Relaxed surfaces of ZnGaLiSi3S3 (Pmc21)

Miller indices refer to the conventional cell with roughly a = 3.8 Å, b = 60.3 Å, c = 6.3 Å. A slab's termination, or an adsorbate's site, needn't be the most stable one. Unless it was free, the lattice is the bulk crystal's, which may come from another functional.

A (112) slab (40 Ga, 40 Li, 120 S, 120 Si and 40 Zn atoms), relaxed in r2SCAN+rVV10 with the first 130 atoms held:
360
Lattice="9.8215 0 0 2.9016 60.2343 0 0 0 26.044" pbc="T T F"
Zn 4.875 5.52 10.845
Ga 9.704 7.653 10.831
Si 1.598 31.193 10.887
S 3.365 52.568 10.916
S 8.256 54.731 10.979
Ga 4.879 12.26 11.12
Si 6.51 35.692 11.068
Li 6.323 42.357 11.11
S 3.329 59.141 11.136
S 5.338 1.052 11.223
Ga 9.787 14.348 11.2
Si 2.115 22.29 11.151
Si 7.016 24.566 11.231
Si 11.431 37.831 11.167
Li 11.232 44.656 11.201
S 0.444 5.461 11.419
Si 2.104 28.962 11.405
Li 6.328 49.153 11.39
S 5.374 7.622 11.529
Ga 4.951 19.036 11.479
Si 7.015 31.209 11.495
Li 11.231 51.372 11.469
Zn 6.264 55.81 11.579
Si 9.969 21.15 11.691
Si 2.106 35.605 11.674
S 11.693 42.344 11.663
Zn 11.189 58.017 11.685
S 10.332 12.219 11.771
Si 7.026 37.88 11.776
S 6.78 44.679 11.754
Zn 3.376 2.128 11.859
Zn 8.273 4.337 11.931
S 5.421 14.332 11.855
Si 5.06 25.656 11.875
S 11.692 49.038 11.93
Si 9.969 27.815 11.959
S 6.777 51.489 12.023
S 10.37 19.048 12.09
Si 5.058 32.308 12.139
Li 3.418 8.77 12.176
Si 9.971 34.467 12.228
S 11.698 55.82 12.209
Li 8.337 10.987 12.275
Si 5.562 21.19 12.3
S 6.791 57.958 12.299
Li 3.42 15.485 12.447
Si 5.058 38.974 12.406
Ga 9.862 41.097 12.364
S 8.8 2.138 12.476
Li 8.332 17.785 12.541
Si 10.477 25.581 12.48
Ga 4.876 45.793 12.462
Ga 9.79 47.881 12.549
S 3.885 4.277 12.557
Si 5.564 27.835 12.568
Ga 4.793 52.496 12.63
S 8.786 8.609 12.719
Si 10.475 32.239 12.745
S 3.88 11.059 12.823
Si 5.566 34.493 12.838
Zn 9.786 54.621 12.814
Zn 4.823 59.034 12.928
Zn 6.832 1.015 13.017
S 8.789 15.419 12.996
Si 3.619 22.291 12.96
Si 8.519 24.431 13.033
Si 10.473 38.885 13.009
S 5.459 41.037 12.972
S 3.881 17.753 13.092
S 10.332 45.756 13.116
Ga 6.802 7.556 13.244
Si 3.607 28.93 13.212
S 5.422 47.869 13.201
Zn 1.974 5.423 13.257
Si 8.518 31.096 13.299
S 10.285 52.471 13.328
S 5.355 54.634 13.392
Ga 1.978 12.163 13.533
Si 3.608 35.595 13.481
Li 3.421 42.26 13.523
S 10.249 59.045 13.549
S 2.437 0.955 13.635
Ga 6.885 14.251 13.613
Si 9.035 22.193 13.563
Si 4.115 24.469 13.643
Si 8.53 37.735 13.579
Li 8.331 44.559 13.614
S 7.364 5.364 13.831
Si 9.024 28.865 13.818
Li 3.427 49.057 13.802
S 2.472 7.525 13.941
Ga 2.05 18.939 13.891
Si 4.113 31.112 13.908
Li 8.329 51.275 13.881
Zn 3.362 55.714 13.992
Si 7.067 21.053 14.104
Si 9.025 35.509 14.086
S 8.791 42.247 14.075
Zn 8.287 57.92 14.097
S 7.431 12.122 14.183
Si 4.124 37.784 14.189
S 3.878 44.582 14.166
Zn 0.475 2.032 14.271
Zn 5.371 4.24 14.343
S 2.52 14.236 14.268
Si 2.159 25.56 14.287
S 8.791 48.941 14.343
Si 7.067 27.718 14.372
S 3.875 51.392 14.435
S 7.469 18.951 14.503
Li 0.517 8.673 14.589
Si 2.157 32.211 14.552
Si 7.069 34.37 14.641
S 8.796 55.723 14.621
Li 5.436 10.891 14.688
Si 2.661 21.093 14.712
S 3.889 57.861 14.711
Si 2.156 38.877 14.819
Ga 6.961 41.001 14.776
S 5.898 2.041 14.888
Li 10.34 15.389 14.86
Si 7.575 25.485 14.893
Ga 11.796 45.696 14.874
S 0.984 4.18 14.97
Li 5.43 17.688 14.954
Si 2.662 27.739 14.981
Ga 6.888 47.784 14.962
Ga 11.713 52.399 15.043
S 5.884 8.512 15.131
Si 7.573 32.142 15.157
Li 3.662 15.433 6.233
Si 1.923 25.461 6.943
S 1.72 14.509 6.985
Si 6.711 28.33 7.244
S 12.184 51.553 7.195
S 3.11 58.454 7.214
Si 1.826 32.028 7.337
S 8.285 48.513 7.28
S 7.809 56.125 7.259
Si 1.163 20.573 7.412
Si 6.732 35.052 7.436
S 4.922 2.215 7.475
S 9.897 4.546 7.537
S 9.226 11.316 7.511
S 6.001 20.616 7.518
S 4.805 8.718 7.654
Si 6.568 38.737 7.708
Li 10.395 50.107 7.771
Zn 9.185 2.563 7.936
Li 1.5 12.376 7.936
Zn 4.309 4.162 8.043
Si 4.289 24.717 7.968
Si 6.206 26.195 7.971
Si 1.329 27.471 7.966
S 4.804 15.956 8.148
S 9.722 18.794 8.091
S 11.618 40.735 8.073
Li 10.038 15.756 8.212
Si 9.163 28.857 8.204
Si 6.177 32.933 8.223
Si 11.132 34.078 8.248
S 6.281 45.833 8.199
S 11.663 47.993 8.179
Zn 6.295 54.922 8.244
Li 9.948 9.352 8.344
Li 4.978 18.325 8.258
Si 4.222 31.509 8.298
Si 2.06 38.619 8.346
Si 9.899 22.348 8.435
Ga 5.775 40.759 8.445
Ga 6.398 48.049 8.352
S 6.336 52.666 8.39
Ga 10.994 52.827 8.41
Zn 11.172 58.514 8.379
Si 9.157 35.435 8.456
Zn 3.261 1.041 8.617
Si 4.939 22.233 8.592
Si 10.155 24.675 8.628
S 11.263 54.994 8.574
S 6.43 59.118 8.581
Si 4.434 37.971 8.673
Ga 9.643 47.275 8.657
S 8.179 0.929 8.845
Zn 8.244 5.535 8.758
Ga 3.059 14.69 8.817
Si 5.063 29.227 8.792
Li 4.292 44.868 8.825
Li 4.214 51.661 8.76
Ga 3.315 8.079 8.931
Si 9.995 31.101 8.904
S 8.375 7.726 9.012
Ga 7.722 19.632 9.022
Li 9.902 42.333 9.044
Zn 9.122 55.821 8.997
S 3.236 5.689 9.119
Ga 8.111 12.223 9.088
Si 5.093 35.691 9.14
Zn 4.364 58.155 9.055
Si 2.844 21.208 9.197
Si 9.914 37.619 9.225
S 9.637 44.964 9.176
S 3.614 12.522 9.267
S 4.726 42.498 9.305
Zn 6.289 2.102 9.423
S 8.336 14.422 9.418
Si 8.027 25.628 9.37
Si 3.089 27.983 9.468
S 4.881 49.23 9.466
Zn 1.316 4.426 9.554
Li 6.271 8.865 9.574
Si 7.985 32.279 9.635
S 3.361 19.171 9.746
S 9.605 51.567 9.698
Si 3.05 34.611 9.758
Si 7.924 38.903 9.802
S 4.822 55.952 9.804
S 9.701 57.988 9.944
S 1.851 2.228 10.004
S 6.781 4.348 10.035
Li 6.279 15.617 9.95
Si 8.411 21.597 10.019
Si 3.619 25.71 10.031
Ga 7.652 45.651 10.013
Li 1.288 18.045 10.062
Ga 2.975 41.139 10.083
Ga 2.948 48.033 10.141
S 1.741 8.921 10.234
Si 8.44 27.825 10.176
Ga 7.624 52.618 10.174
S 8.365 41.009 10.341
S 6.79 18.018 10.441
Si 3.552 32.395 10.361
Zn 2.907 54.774 10.351
Zn 7.699 59.085 10.445
S 6.77 11.077 10.463
S 1.735 15.677 10.539
Si 6.343 22.483 10.532
Si 8.45 34.458 10.454
Si 1.635 24.54 10.623
Si 3.603 38.931 10.62
S 8.407 47.834 10.643
Zn 9.695 1.036 10.668
S 3.415 45.888 10.7
Si 6.469 29.041 10.762
Zn 6.833 54.698 15.136
S 1.041 10.979 15.249
Si 2.702 34.36 15.266
Zn 11.724 58.895 15.296
S 5.95 15.334 15.432
Si 10.564 22.293 15.363
Si 5.605 24.335 15.422
Si 7.561 38.765 15.415
S 2.702 40.848 15.432
Zn 3.888 1.064 15.468
S 0.993 17.683 15.496
S 7.392 45.68 15.484
Si 10.52 28.876 15.619
S 2.48 47.831 15.586
Ga 3.942 7.445 15.659
Si 5.626 30.934 15.68
Si 10.557 35.522 15.848
S 7.362 52.444 15.8
S 12.098 54.552 15.826
Zn 8.898 5.259 15.853
Ga 8.985 12.094 15.908
Si 6.087 22.11 15.917
Si 5.634 37.466 15.938
S 7.198 58.974 15.938
S 9.338 0.852 16
Ga 3.995 14.239 16
S 4.431 5.247 16.168
Si 1.2 24.478 16.178
Ga 9.084 19.016 16.251
Si 6.104 28.708 16.291
S 9.34 7.459 16.392
Si 11.011 31.062 16.393
Li 10.129 48.616 16.389
Li 5.341 51.195 16.395
S 4.419 12.056 16.541
S 5.951 42.083 16.465
Si 4.091 21.038 16.608
Si 6.091 35.243 16.616
Si 10.993 37.706 16.642
S 10.893 44.521 16.555
Zn 10.026 55.59 16.565
S 9.397 14.217 16.704
S 5.88 48.933 16.666
Zn 5.134 58.054 16.685
Zn 7.343 2.031 16.813
Zn 2.425 4.154 16.9
Si 8.93 25.517 16.935
Si 4.1 27.545 16.921
Ga 4.24 47.428 16.913
S 10.951 51.186 16.877
Ga 9.186 52.49 17.008
S 5.802 55.749 16.99
S 4.796 19.022 17.091
Si 9.531 21.211 17.136
Si 9.027 32.231 17.117
S 10.675 57.7 17.088
Si 4.071 34.088 17.23
Li 11.139 41.91 17.233
Li 6.091 44.479 17.189
Zn 4.058 54.298 17.161
Li 7.274 8.519 17.268
Li 7.536 15.718 17.253
Si 8.962 38.836 17.349
Ga 9.005 45.659 17.331
Zn 8.922 59.228 17.328
Zn 1.368 0.789 17.412
S 3.172 2.022 17.402
Li 2.382 10.801 17.408
Li 2.494 17.816 17.442
Ga 4.253 40.805 17.383
S 7.863 4.093 17.514
S 3.051 8.417 17.495
Si 5 25.328 17.476
Ga 1.312 7.005 17.628
S 8 10.901 17.582
Si 3.085 24 17.583
Si 9.8 27.775 17.569
Ga 6.356 12.412 17.672
S 3.058 15.346 17.742
Si 4.931 31.81 17.735
Zn 6.186 5.574 17.771
Si 7.464 22.153 17.807
Si 7.888 29.23 17.766
Si 2.98 30.377 17.806
Si 9.817 34.458 17.774
Ga 1.433 13.788 18.018
Si 2.969 36.97 18.023
Si 4.893 38.414 17.961
Zn 6.783 53.917 18.042
S 8.091 17.957 18.067
Ga 6.741 19.791 18.096
Si 1.729 20.503 18.069
Li 7.691 42.18 18.149
Li 2.877 44.278 18.238
S 9.102 47.704 18.177
Si 7.202 37.495 18.266
S 9.41 40.609 18.292
Zn 11.769 59.427 18.337
S 4.551 45.998 18.446
S 4.865 52.66 18.448
S 9.088 54.23 18.368
Si 7.613 35.244 18.469
S 4.162 59.041 18.543
S 7.019 0.496 18.618
Si 7.262 24.553 18.604
Si 2.423 28.261 18.573
Li 2.788 51.606 18.626
S 1.514 5.154 18.693
Si 3.392 21.992 18.686
Si 7.347 31.298 18.651
Si 2.378 34.872 18.806
S 3.156 42.005 18.814
S 7.921 44.381 18.792
S 6.017 7.394 18.887
Li 7.054 46.598 19.016
S 1.521 12.069 19.191

A (112) slab (40 Ga, 40 Li, 120 S, 120 Si and 40 Zn atoms), relaxed in r2SCAN+rVV10 with the first 130 atoms held:
360
Lattice="9.8215 0 0 2.9016 60.2343 0 0 0 26.044" pbc="T T F"
Zn 4.875 5.52 10.845
Ga 9.704 7.653 10.831
Si 1.598 31.193 10.887
S 3.365 52.568 10.916
S 8.256 54.731 10.979
Ga 4.879 12.26 11.12
Si 6.51 35.692 11.068
Li 6.323 42.357 11.11
S 3.329 59.141 11.136
S 5.338 1.052 11.223
Ga 9.787 14.348 11.2
Si 2.115 22.29 11.151
Si 7.016 24.566 11.231
Si 11.431 37.831 11.167
Li 11.232 44.656 11.201
S 0.444 5.461 11.419
Si 2.104 28.962 11.405
Li 6.328 49.153 11.39
S 5.374 7.622 11.529
Ga 4.951 19.036 11.479
Si 7.015 31.209 11.495
Li 11.231 51.372 11.469
Zn 6.264 55.81 11.579
Si 9.969 21.15 11.691
Si 2.106 35.605 11.674
S 11.693 42.344 11.663
Zn 11.189 58.017 11.685
S 10.332 12.219 11.771
Si 7.026 37.88 11.776
S 6.78 44.679 11.754
Zn 3.376 2.128 11.859
Zn 8.273 4.337 11.931
S 5.421 14.332 11.855
Si 5.06 25.656 11.875
S 11.692 49.038 11.93
Si 9.969 27.815 11.959
S 6.777 51.489 12.023
S 10.37 19.048 12.09
Si 5.058 32.308 12.139
Li 3.418 8.77 12.176
Si 9.971 34.467 12.228
S 11.698 55.82 12.209
Li 8.337 10.987 12.275
Si 5.562 21.19 12.3
S 6.791 57.958 12.299
Li 3.42 15.485 12.447
Si 5.058 38.974 12.406
Ga 9.862 41.097 12.364
S 8.8 2.138 12.476
Li 8.332 17.785 12.541
Si 10.477 25.581 12.48
Ga 4.876 45.793 12.462
Ga 9.79 47.881 12.549
S 3.885 4.277 12.557
Si 5.564 27.835 12.568
Ga 4.793 52.496 12.63
S 8.786 8.609 12.719
Si 10.475 32.239 12.745
S 3.88 11.059 12.823
Si 5.566 34.493 12.838
Zn 9.786 54.621 12.814
Zn 4.823 59.034 12.928
Zn 6.832 1.015 13.017
S 8.789 15.419 12.996
Si 3.619 22.291 12.96
Si 8.519 24.431 13.033
Si 10.473 38.885 13.009
S 5.459 41.037 12.972
S 3.881 17.753 13.092
S 10.332 45.756 13.116
Ga 6.802 7.556 13.244
Si 3.607 28.93 13.212
S 5.422 47.869 13.201
Zn 1.974 5.423 13.257
Si 8.518 31.096 13.299
S 10.285 52.471 13.328
S 5.355 54.634 13.392
Ga 1.978 12.163 13.533
Si 3.608 35.595 13.481
Li 3.421 42.26 13.523
S 10.249 59.045 13.549
S 2.437 0.955 13.635
Ga 6.885 14.251 13.613
Si 9.035 22.193 13.563
Si 4.115 24.469 13.643
Si 8.53 37.735 13.579
Li 8.331 44.559 13.614
S 7.364 5.364 13.831
Si 9.024 28.865 13.818
Li 3.427 49.057 13.802
S 2.472 7.525 13.941
Ga 2.05 18.939 13.891
Si 4.113 31.112 13.908
Li 8.329 51.275 13.881
Zn 3.362 55.714 13.992
Si 7.067 21.053 14.104
Si 9.025 35.509 14.086
S 8.791 42.247 14.075
Zn 8.287 57.92 14.097
S 7.431 12.122 14.183
Si 4.124 37.784 14.189
S 3.878 44.582 14.166
Zn 0.475 2.032 14.271
Zn 5.371 4.24 14.343
S 2.52 14.236 14.268
Si 2.159 25.56 14.287
S 8.791 48.941 14.343
Si 7.067 27.718 14.372
S 3.875 51.392 14.435
S 7.469 18.951 14.503
Li 0.517 8.673 14.589
Si 2.157 32.211 14.552
Si 7.069 34.37 14.641
S 8.796 55.723 14.621
Li 5.436 10.891 14.688
Si 2.661 21.093 14.712
S 3.889 57.861 14.711
Si 2.156 38.877 14.819
Ga 6.961 41.001 14.776
S 5.898 2.041 14.888
Li 10.34 15.389 14.86
Si 7.575 25.485 14.893
Ga 11.796 45.696 14.874
S 0.984 4.18 14.97
Li 5.43 17.688 14.954
Si 2.662 27.739 14.981
Ga 6.888 47.784 14.962
Ga 11.713 52.399 15.043
S 5.884 8.512 15.131
Si 7.573 32.142 15.157
Li 3.683 15.407 6.229
Si 1.923 25.462 6.941
S 1.731 14.504 6.978
Si 6.713 28.334 7.243
S 12.185 51.552 7.196
S 3.11 58.451 7.214
Si 1.829 32.025 7.329
S 8.286 48.513 7.281
S 7.808 56.123 7.263
Si 1.158 20.578 7.416
Si 6.736 35.056 7.421
S 4.923 2.214 7.474
S 9.899 4.544 7.537
S 9.231 11.318 7.51
S 5.999 20.617 7.521
S 4.808 8.712 7.652
Si 6.568 38.732 7.709
Li 10.397 50.106 7.771
Zn 9.188 2.561 7.937
Li 1.503 12.374 7.942
Zn 4.311 4.162 8.043
Si 4.292 24.72 7.965
Si 6.208 26.197 7.968
Si 1.328 27.471 7.967
S 4.808 15.961 8.148
S 9.72 18.8 8.092
S 11.622 40.734 8.071
Li 10.044 15.728 8.214
Si 9.163 28.86 8.205
Si 6.181 32.937 8.22
S 6.28 45.833 8.199
S 11.663 47.993 8.179
Li 9.95 9.353 8.345
Li 4.973 18.324 8.252
Si 4.223 31.513 8.297
Si 11.13 34.071 8.252
Si 2.061 38.617 8.345
Zn 6.289 54.924 8.252
Si 9.898 22.355 8.436
Ga 5.77 40.754 8.442
Ga 6.398 48.049 8.352
S 6.338 52.668 8.389
Ga 10.994 52.825 8.41
Zn 11.174 58.531 8.381
Si 9.155 35.433 8.455
Zn 3.263 1.041 8.615
Si 4.937 22.237 8.593
Si 10.157 24.68 8.631
S 11.263 54.993 8.572
S 6.429 59.117 8.584
Si 4.434 37.964 8.674
Ga 9.644 47.273 8.657
S 8.179 0.928 8.848
Zn 8.246 5.535 8.757
Ga 3.064 14.689 8.814
Si 5.063 29.23 8.791
Li 4.293 44.864 8.827
Li 4.215 51.66 8.76
Ga 3.317 8.081 8.931
Si 9.997 31.108 8.903
S 8.377 7.725 9.01
Ga 7.719 19.635 9.022
Li 9.905 42.327 9.042
Zn 9.127 55.825 9.002
S 3.237 5.688 9.118
Ga 8.114 12.219 9.091
Si 5.099 35.683 9.136
Zn 4.361 58.159 9.058
Si 2.843 21.21 9.197
Si 9.915 37.617 9.225
S 9.637 44.964 9.176
S 3.62 12.524 9.26
S 4.727 42.496 9.305
Zn 6.288 2.104 9.423
S 8.337 14.42 9.417
Si 8.027 25.63 9.371
Si 3.09 27.984 9.468
S 4.881 49.23 9.466
Zn 1.317 4.427 9.555
Li 6.273 8.864 9.574
Si 7.983 32.28 9.636
S 3.361 19.173 9.749
S 9.605 51.566 9.698
Si 3.051 34.609 9.759
Si 7.926 38.902 9.802
S 4.82 55.953 9.805
S 9.701 57.99 9.942
S 1.852 2.226 10.002
S 6.782 4.347 10.034
Li 6.279 15.608 9.952
Si 8.411 21.6 10.02
Si 3.623 25.71 10.028
Ga 7.652 45.651 10.013
Li 1.29 18.036 10.053
Ga 2.976 41.136 10.083
Ga 2.948 48.033 10.141
S 1.742 8.921 10.233
Si 8.44 27.828 10.176
Ga 7.624 52.617 10.175
S 8.368 41.008 10.344
S 6.791 18.021 10.447
Si 3.551 32.393 10.361
Zn 2.905 54.773 10.352
Zn 7.699 59.087 10.447
S 6.769 11.075 10.46
S 1.736 15.679 10.532
Si 6.342 22.484 10.532
Si 8.45 34.458 10.454
Si 1.639 24.543 10.624
Si 3.604 38.928 10.62
S 8.407 47.834 10.643
Zn 9.697 1.037 10.67
S 3.415 45.888 10.699
Si 6.468 29.042 10.762
Zn 6.833 54.698 15.137
S 1.037 10.976 15.242
Si 10.574 22.333 15.337
Si 2.703 34.36 15.267
Zn 11.724 58.897 15.297
S 5.935 15.343 15.415
Si 5.63 24.318 15.392
Si 7.561 38.765 15.414
S 2.699 40.849 15.433
Zn 3.888 1.066 15.468
S 1.03 17.675 15.521
S 7.392 45.68 15.484
Si 10.517 28.873 15.622
S 2.48 47.831 15.586
Ga 3.946 7.447 15.653
Si 5.624 30.926 15.682
Si 10.557 35.521 15.849
S 7.361 52.444 15.798
S 12.098 54.552 15.826
Zn 8.901 5.266 15.855
Ga 8.96 12.056 15.933
Si 6.065 22.09 15.935
Si 5.633 37.469 15.941
S 7.199 58.974 15.938
S 9.337 0.853 16.001
Ga 4.027 14.137 15.983
S 4.426 5.243 16.163
Ga 9.081 18.944 16.235
Si 10.995 24.499 16.183
Si 6.1 28.694 16.296
S 9.338 7.461 16.4
Si 11.01 31.06 16.396
Li 10.129 48.617 16.39
Li 5.342 51.196 16.395
S 5.951 42.081 16.468
S 4.497 12.018 16.565
Si 6.093 35.244 16.616
Si 10.995 37.705 16.642
S 10.893 44.521 16.555
Zn 10.027 55.592 16.565
S 9.414 14.21 16.689
Si 3.999 21.083 16.668
S 5.88 48.933 16.666
Zn 5.134 58.057 16.685
Zn 7.341 2.037 16.814
Zn 2.422 4.154 16.902
Si 8.905 25.516 16.942
Si 4.099 27.508 16.918
Ga 4.24 47.428 16.912
S 10.95 51.187 16.877
Si 9.444 21.181 17.04
Ga 9.184 52.491 17.007
S 5.802 55.75 16.989
Si 9.027 32.231 17.117
S 10.674 57.701 17.088
S 4.712 19.063 17.151
Si 4.071 34.089 17.232
Li 11.135 41.912 17.234
Li 6.091 44.478 17.188
Zn 4.058 54.299 17.16
Li 7.271 8.575 17.287
Li 2.691 17.504 17.268
Si 8.963 38.834 17.345
Ga 9.005 45.659 17.33
Zn 8.921 59.231 17.328
Zn 1.368 0.79 17.412
S 3.173 2.021 17.403
Li 2.453 10.818 17.361
Li 7.437 15.517 17.357
Si 5.016 25.276 17.422
Ga 4.248 40.809 17.382
S 7.86 4.099 17.516
S 3.066 8.406 17.5
Ga 1.313 7.006 17.627
S 7.954 10.919 17.586
Si 9.793 27.771 17.57
Si 3.005 24.076 17.663
Si 4.927 31.809 17.734
Zn 6.176 5.574 17.757
Ga 6.414 12.623 17.822
S 3.111 15.23 17.768
Si 7.429 22.149 17.848
Si 7.884 29.226 17.768
Si 2.979 30.376 17.806
Si 9.821 34.454 17.775
Si 1.743 21.103 17.882
Ga 1.417 13.736 17.994
S 8.038 17.929 18.022
Si 2.968 36.97 18.027
Si 4.888 38.416 17.964
Zn 6.783 53.921 18.045
Ga 6.714 19.777 18.09
Li 7.691 42.177 18.151
Li 2.876 44.279 18.238
S 9.102 47.703 18.177
Si 7.196 37.498 18.265
S 9.408 40.602 18.298
Zn 11.769 59.431 18.336
S 4.552 45.997 18.445
S 4.866 52.661 18.448
S 9.088 54.231 18.367
Si 7.618 35.249 18.465
S 4.161 59.041 18.543
S 7.018 0.498 18.618
Si 2.425 28.254 18.556
Si 7.342 31.297 18.64
Li 2.786 51.612 18.626
S 1.513 5.153 18.694
Si 7.245 24.571 18.66
Si 2.379 34.87 18.81
S 3.152 42.005 18.816
S 7.922 44.379 18.791
S 5.974 7.395 18.871
Si 3.45 22.16 18.883
Li 7.055 46.596 19.016
S 1.503 12.017 19.175
